Relaxed surfaces of Sc3Hf5N8 (R-3m)

Miller indices refer to the conventional cell with roughly a = 6.4 Å, c = 15.7 Å. A slab's termination, or an adsorbate's site, needn't be the most stable one. Unless it was free, the lattice is the bulk crystal's, which may come from another functional.

A (01-12) slab with H added as an adsorbate (HHf10N16Sc6), relaxed in r2SCAN with the first 16 atoms held:
33
Lattice="6.3798 0 0 0 6.3825 0 0 0 21.7921" pbc="T T F"
N 3.19 0.051 6.242
N 0 0.038 6.268
N 0 3.154 6.257
N 3.19 3.156 6.268
Sc 1.598 4.792 6.346
Sc 4.782 4.792 6.346
Hf 1.6 1.593 6.379
Hf 4.78 1.593 6.379
Hf 0 0.003 8.521
Sc 3.19 0.003 8.521
N 1.589 1.605 8.512
N 4.791 1.605 8.512
Hf 0 3.194 8.521
Hf 3.19 3.194 8.521
N 1.589 4.783 8.53
N 4.791 4.783 8.53
Sc 1.556 1.589 10.745
Sc 4.824 1.589 10.745
Hf 1.558 4.794 10.736
Hf 4.822 4.794 10.735
N 3.189 3.199 10.842
N 6.379 3.204 10.835
N 0.001 6.373 10.828
N 3.191 6.368 10.865
Hf 3.193 0.004 12.941
Hf 3.188 3.175 12.904
N 1.626 1.584 13.026
N 4.754 1.585 13.026
Sc 6.377 3.189 12.994
N 1.625 4.794 13.001
N 4.755 4.793 13.002
Hf 0.002 0.013 13.156
H 0.006 6.336 15.053

A (01-12) slab with H added as an adsorbate (HHf10N16Sc6), relaxed in r2SCAN with the first 16 atoms held:
33
Lattice="6.3798 0 0 0 6.3825 0 0 0 21.7921" pbc="T T F"
N 1.615 1.578 6.229
N 4.765 1.578 6.229
N 1.61 4.804 6.23
N 4.77 4.804 6.23
Sc 0 3.189 6.343
Hf 0 0.005 6.391
Hf 3.19 0.008 6.379
Hf 3.19 3.188 6.391
Sc 1.595 1.597 8.515
Sc 4.785 1.597 8.515
N 0 3.214 8.53
N 3.19 3.205 8.515
Hf 1.595 4.788 8.515
Hf 4.785 4.788 8.515
N 0 6.371 8.515
N 3.19 6.363 8.5
Sc 3.168 0 10.746
Hf 0.026 3.2 10.74
Hf 3.165 3.203 10.73
Hf 0.028 6.378 10.73
N 1.589 1.607 10.81
N 1.595 4.788 10.842
N 4.791 4.786 10.821
N 4.791 1.604 10.857
Hf 4.781 1.593 12.938
N 3.201 0.045 13.011
N 6.375 0.038 12.98
N 3.199 3.16 12.979
N 6.369 3.162 12.976
Sc 1.6 4.794 12.992
Sc 4.781 4.797 12.952
Hf 1.606 1.591 13.186
H 1.566 1.635 15.08

A (01-12) slab with OH added as an adsorbate (HHf10N16OSc6), relaxed in r2SCAN with the first 16 atoms held:
34
Lattice="6.3798 0 0 0 6.3825 0 0 0 21.7921" pbc="T T F"
N 3.19 0.051 6.242
N 0 0.038 6.268
N 0 3.154 6.257
N 3.19 3.156 6.268
Sc 1.598 4.792 6.346
Sc 4.782 4.792 6.346
Hf 1.6 1.593 6.379
Hf 4.78 1.593 6.379
Hf 0 0.003 8.521
Sc 3.19 0.003 8.521
N 1.589 1.605 8.512
N 4.791 1.605 8.512
Hf 0 3.194 8.521
Hf 3.19 3.194 8.521
N 1.589 4.783 8.53
N 4.791 4.783 8.53
Sc 1.556 1.587 10.744
Sc 4.825 1.587 10.745
Hf 1.557 4.791 10.733
Hf 4.823 4.791 10.734
N 0 3.2 10.83
N 3.191 3.197 10.843
N 0 6.368 10.856
N 3.191 6.367 10.857
Hf 3.189 0.005 12.924
Hf 3.19 3.174 12.902
N 1.634 1.588 13.02
N 4.751 1.584 13.034
Sc 0.002 3.183 12.974
N 1.627 4.79 13.003
N 4.752 4.788 12.999
Hf 0.002 0.005 13.225
O 0.033 6.335 15.197
H 5.96 0.272 15.973

A (01-12) slab with OH added as an adsorbate (HHf10N16OSc6), relaxed in r2SCAN with the first 16 atoms held:
34
Lattice="6.3798 0 0 0 6.3825 0 0 0 21.7921" pbc="T T F"
N 1.615 1.578 6.229
N 4.765 1.578 6.229
N 1.61 4.804 6.23
N 4.77 4.804 6.23
Sc 0 3.189 6.343
Hf 0 0.005 6.391
Hf 3.19 0.008 6.379
Hf 3.19 3.188 6.391
Sc 1.595 1.597 8.515
Sc 4.785 1.597 8.515
N 0 3.214 8.53
N 3.19 3.205 8.515
Hf 1.595 4.788 8.515
Hf 4.785 4.788 8.515
N 0 6.371 8.515
N 3.19 6.363 8.5
Sc 3.166 0.001 10.745
Hf 0.026 3.201 10.739
Hf 3.165 3.205 10.729
Hf 0.027 6.378 10.73
N 1.587 1.609 10.834
N 4.791 1.605 10.848
N 1.594 4.789 10.835
N 4.791 4.787 10.818
Hf 4.777 1.593 12.919
Sc 4.778 4.799 12.947
N 3.206 0.042 13.006
N 6.367 0.035 12.973
N 3.203 3.167 12.972
N 6.365 3.165 12.983
Sc 1.602 4.798 12.973
Hf 1.602 1.595 13.247
O 1.61 1.596 15.219
H 1.11 1.886 15.977

A (01-12) slab with N added as an adsorbate (Hf10N17Sc6), relaxed in RPBE with the first 16 atoms held:
33
Lattice="6.4475 0 0 0 6.4507 0 0 0 21.8634" pbc="T T F"
N 1.632 1.595 6.218
N 4.815 1.595 6.218
N 1.627 4.856 6.221
N 4.82 4.856 6.221
Hf 0 0.006 6.395
Hf 3.224 0.009 6.385
Sc 0 3.223 6.353
Hf 3.224 3.221 6.395
Sc 1.612 1.614 8.539
Sc 4.836 1.614 8.539
N 3.224 3.239 8.539
Hf 1.612 4.84 8.539
Hf 4.836 4.84 8.539
N 0 6.44 8.538
N 3.224 6.432 8.524
N 0 3.247 8.553
Sc 3.224 0.022 10.809
Hf 0 3.238 10.769
Hf 3.224 3.26 10.78
Hf 0 6.449 10.777
N 1.598 1.633 10.897
N 4.85 1.633 10.897
N 1.605 4.841 10.875
N 4.842 4.841 10.875
N 3.224 6.423 12.921
N 3.224 3.258 13.024
Sc 1.595 4.83 13.036
Sc 4.852 4.83 13.036
N 0 0.05 13.068
Hf 1.642 1.614 13.105
Hf 4.806 1.614 13.104
N 0 3.184 13.129
N 3.225 0.579 14.268

A (01-12) slab with N added as an adsorbate (Hf10N17Sc6), relaxed in RPBE with the first 16 atoms held:
33
Lattice="6.4475 0 0 0 6.4507 0 0 0 21.8634" pbc="T T F"
N 3.224 0.053 6.231
N 0 3.187 6.248
N 0 0.04 6.26
N 3.224 3.19 6.26
Hf 1.617 1.61 6.385
Hf 4.83 1.61 6.385
Sc 1.615 4.844 6.355
Sc 4.833 4.844 6.355
Hf 0 0.003 8.545
Sc 3.224 0.003 8.545
N 1.606 1.622 8.536
N 4.842 1.622 8.536
Hf 0 3.228 8.545
Hf 3.224 3.228 8.545
N 1.606 4.835 8.553
N 4.842 4.835 8.553
Sc 1.597 1.602 10.788
Sc 4.847 1.581 10.803
Hf 1.599 4.843 10.771
Hf 4.849 4.832 10.788
N 3.223 3.231 10.888
N 6.443 3.238 10.864
N 0.008 6.434 10.898
N 3.215 6.429 10.9
N 4.824 1.671 12.968
Sc 0.01 3.235 13.025
Hf 3.18 3.25 12.976
Hf 3.26 0.011 13.106
Hf 6.422 0.01 13.1
N 1.632 1.599 13.125
N 4.81 4.777 13.052
N 1.625 4.864 13.154
N 4.845 0.968 14.289

A (01-12) slab with Cl added as an adsorbate (ClHf10N16Sc6), relaxed in r2SCAN with the first 16 atoms held:
33
Lattice="6.3798 0 0 0 6.3825 0 0 0 21.7921" pbc="T T F"
N 3.19 0.051 6.242
N 0 0.038 6.268
N 0 3.154 6.257
N 3.19 3.156 6.268
Sc 1.598 4.792 6.346
Sc 4.782 4.792 6.346
Hf 1.6 1.593 6.379
Hf 4.78 1.593 6.379
Hf 0 0.003 8.521
Sc 3.19 0.003 8.521
N 1.589 1.605 8.512
N 4.791 1.605 8.512
Hf 0 3.194 8.521
Hf 3.19 3.194 8.521
N 1.589 4.783 8.53
N 4.791 4.783 8.53
Sc 1.56 1.592 10.744
Sc 4.82 1.592 10.744
Hf 1.561 4.788 10.734
Hf 4.819 4.789 10.734
N 0 3.202 10.835
N 3.19 3.199 10.841
N 0 6.371 10.862
N 3.19 6.367 10.862
Hf 3.191 0.007 12.939
Hf 3.189 3.176 12.907
N 1.63 1.587 13.008
N 4.75 1.587 13.008
Sc 6.378 3.183 12.995
N 1.628 4.791 12.987
N 4.753 4.79 12.988
Hf 0.001 0.008 13.143
Cl 0.004 6.342 15.571

A (01-12) slab with Cl added as an adsorbate (ClHf10N16Sc6), relaxed in r2SCAN with the first 16 atoms held:
33
Lattice="6.3798 0 0 0 6.3825 0 0 0 21.7921" pbc="T T F"
N 1.615 1.578 6.229
N 4.765 1.578 6.229
N 1.61 4.804 6.23
N 4.77 4.804 6.23
Sc 0 3.189 6.343
Hf 0 0.005 6.391
Hf 3.19 0.008 6.379
Hf 3.19 3.188 6.391
Sc 1.595 1.597 8.515
Sc 4.785 1.597 8.515
N 0 3.214 8.53
N 3.19 3.205 8.515
Hf 1.595 4.788 8.515
Hf 4.785 4.788 8.515
N 0 6.371 8.515
N 3.19 6.363 8.5
Hf 0.021 3.205 10.739
Hf 3.169 3.209 10.731
Hf 0.023 6.373 10.731
Sc 3.17 6.38 10.747
N 1.588 1.608 10.846
N 1.594 4.789 10.841
N 4.79 4.787 10.82
N 4.791 1.605 10.855
Hf 4.78 1.594 12.937
N 3.204 0.043 12.994
N 6.37 0.036 12.965
N 3.201 3.165 12.965
N 6.365 3.166 12.963
Sc 1.599 4.796 12.995
Sc 4.778 4.799 12.959
Hf 1.604 1.594 13.169
Cl 1.56 1.635 15.597
